Relaxed point defects in Hg3Te2S (Imm2)

Each is one defect in a periodic cell, named by the atoms that it adds and removes. Nearby atoms may have rearranged, and its site needn't be the most stable one. Unless it was free, the lattice is the bulk crystal's, which may come from another functional.

One Te vacancy (Hg24S8Te15), relaxed in r2SCAN+rVV10:
47
Lattice="8.9426 0 -6.2707 0 0 -12.5414 0 13.4566 -25.0827" pbc="T T T"
Hg 8.495 13.282 -37.569
Hg 4.609 13.382 -37.597
Te 4.543 11.147 -35.924
Hg 2.417 11.376 -34.154
Hg 6.749 11.511 -34.203
Te 6.713 8.984 -32.749
Hg 4.421 8.507 -31.206
Hg 8.814 8.88 -30.863
Te 4.457 11.176 -29.839
Te 0.072 11.18 -29.587
Hg 6.58 11.913 -28.234
Hg 2.461 11.342 -27.921
Hg 6.636 6.676 -27.842
Te 6.694 9.178 -26.684
Te 2.112 8.947 -26.452
Hg 0.078 13.146 -25.525
Hg 4.503 8.709 -25.014
Hg 8.623 4.688 -24.854
Hg 8.734 8.762 -24.836
S 4.616 6.698 -23.422
S 8.941 6.703 -23.342
Te 0.072 11.39 -23.314
S 0.046 6.766 -23.177
Hg 2.46 6.749 -22.064
Hg 6.786 6.714 -21.878
Te 6.561 4.446 -20.211
Te 2.135 4.586 -20.208
Te 2.155 8.914 -20.242
Hg 8.765 5.128 -18.746
Hg 4.252 4.447 -18.366
Hg 8.927 2.254 -17.078
S 4.455 6.641 -16.989
Te 4.88 2.165 -16.907
Hg 2.259 6.704 -15.641
Hg 2.428 2.129 -15.549
Te 6.7 4.165 -14.222
S 2.345 0.034 -13.962
S 6.623 0.307 -14.047
Te 2.171 4.463 -13.894
Hg 4.597 4.633 -12.432
Te 4.54 2.223 -10.821
Hg 6.917 2.003 -9.173
Hg 2.569 2.139 -8.896
S 2.005 0.016 -7.665
S 6.706 0.05 -7.545
Hg 3.863 0.239 -6
Te 0.122 2.198 -4.643

One Hg vacancy (Hg23S8Te16), relaxed in r2SCAN+rVV10:
47
Lattice="8.9426 0 -6.2707 0 0 -12.5414 0 13.4566 -25.0827" pbc="T T T"
Te 4.458 11.283 -35.886
Hg 2.079 11.479 -34.312
Hg 6.719 11.6 -34.249
Te 6.638 9.043 -32.788
Hg 4.379 8.893 -31.075
Te 0 11.173 -29.642
Te 4.485 11.283 -29.615
Hg 6.54 6.73 -28.261
Hg 6.864 11.479 -28.041
Hg 2.224 11.6 -27.979
Te 6.75 9.011 -26.615
Te 2.305 9.043 -26.517
Hg 0 8.416 -25.156
Hg 4.563 8.893 -24.804
Te 0 12.062 -23.59
S 4.57 6.73 -23.407
S 0 6.73 -23.276
Hg 2.403 6.73 -21.991
Hg 6.683 6.73 -21.869
Te 2.193 4.449 -20.344
Te 2.193 9.011 -20.344
Te 6.638 4.417 -20.246
Hg 0 4.748 -18.59
Hg 0 8.712 -18.59
Hg 4.379 4.567 -18.533
Te 4.485 2.178 -17.074
S 4.373 6.73 -17.137
S 0 6.73 -17.003
Hg 2.26 6.73 -15.599
Hg 6.864 1.981 -15.5
Hg 2.224 1.86 -15.437
Te 6.75 4.449 -14.074
Te 2.305 4.417 -13.976
S 6.728 0.002 -13.864
S 2.185 0.002 -13.782
Hg 4.447 0.002 -12.679
Hg 0 5.044 -12.615
Hg 4.563 4.567 -12.263
Te 0 1.398 -11.049
Te 4.458 2.178 -10.803
Hg 6.719 1.86 -9.167
Hg 2.079 1.981 -9.229
S 2.214 0.002 -7.594
S 6.758 0.002 -7.511
Hg 4.496 0.002 -6.409
Hg 0 0.002 -6.199
Te 0 2.287 -4.559
